Relaxed crystal structures

Ga2Ge4O11 (P-1), relaxed in r2SCAN+rVV10:
{"group": "P-1", "cell": {"a": 5.391, "b": 5.417, "c": 9.446, "alpha": 85.57, "beta": 79.47, "gamma": 61.81}, "sites": [["Ga", "2i", 0.1883, 0.1863, -0.0007], ["Ge", "2i", 0.2468, 0.505, 0.6914], ["Ge", "2i", 0.3977, 0.1443, 0.3137], ["O", "1a", 0, 0, 0], ["O", "2i", 0.04, 0.2458, 0.3862], ["O", "2i", 0.1145, 0.492, 0.8738], ["O", "2i", 0.3728, 0.1736, 0.6147], ["O", "2i", 0.5327, 0.5801, 0.6602], ["O", "2i", 0.4496, 0.0702, 0.1291]]}

Al2Sn4O11 (P-1), relaxed in r2SCAN+rVV10:
{"group": "P-1", "cell": {"a": 4.01, "b": 5.513, "c": 10.402, "alpha": 79.95, "beta": 90.2, "gamma": 68.71}, "sites": [["Al", "2i", 0.0921, 0.2438, 0.054], ["Sn", "2i", 0.35, 0.3123, 0.7473], ["Sn", "2i", 0.3826, 0.2192, 0.3716], ["O", "1a", 0, 0, 0], ["O", "2i", -0.1556, 0.2947, 0.3519], ["O", "2i", 0.2304, 0.4395, 0.9207], ["O", "2i", 0.4019, 0.1821, 0.5705], ["O", "2i", 0.8087, 0.3894, 0.7204], ["O", "2i", 0.4168, 0.089, 0.1899]]}

Al2Ge4O11 (P-1), relaxed in r2SCAN+rVV10:
{"group": "P-1", "cell": {"a": 5.273, "b": 5.292, "c": 9.433, "alpha": 85.15, "beta": 79.11, "gamma": 61.82}, "sites": [["Al", "2i", 0.187, 0.185, -0.0004], ["Ge", "2i", 0.2465, 0.51, 0.6961], ["Ge", "2i", 0.3967, 0.1377, 0.3089], ["O", "1a", 0, 0, 0], ["O", "2i", 0.0358, 0.2242, 0.3831], ["O", "2i", 0.1031, 0.4938, 0.8778], ["O", "2i", 0.3613, 0.1779, 0.6164], ["O", "2i", 0.5505, 0.5679, 0.6689], ["O", "2i", 0.4508, 0.0578, 0.1245]]}

Al2Ge4O11 (P-1), relaxed in r2SCAN+rVV10:
{"group": "P-1", "cell": {"a": 3.701, "b": 5.154, "c": 9.9, "alpha": 79.94, "beta": 88.64, "gamma": 68.28}, "sites": [["Al", "2i", 0.1351, 0.234, 0.0602], ["Ge", "2i", 0.3236, 0.3375, 0.7322], ["Ge", "2i", 0.4065, 0.2, 0.3742], ["O", "1a", 0, 0, 0], ["O", "2i", 0.8665, 0.2772, 0.3576], ["O", "2i", 0.2334, 0.4432, 0.9056], ["O", "2i", 0.3986, 0.1895, 0.564], ["O", "2i", 0.7836, 0.4141, 0.7097], ["O", "2i", 0.4672, 0.0554, 0.204]]}
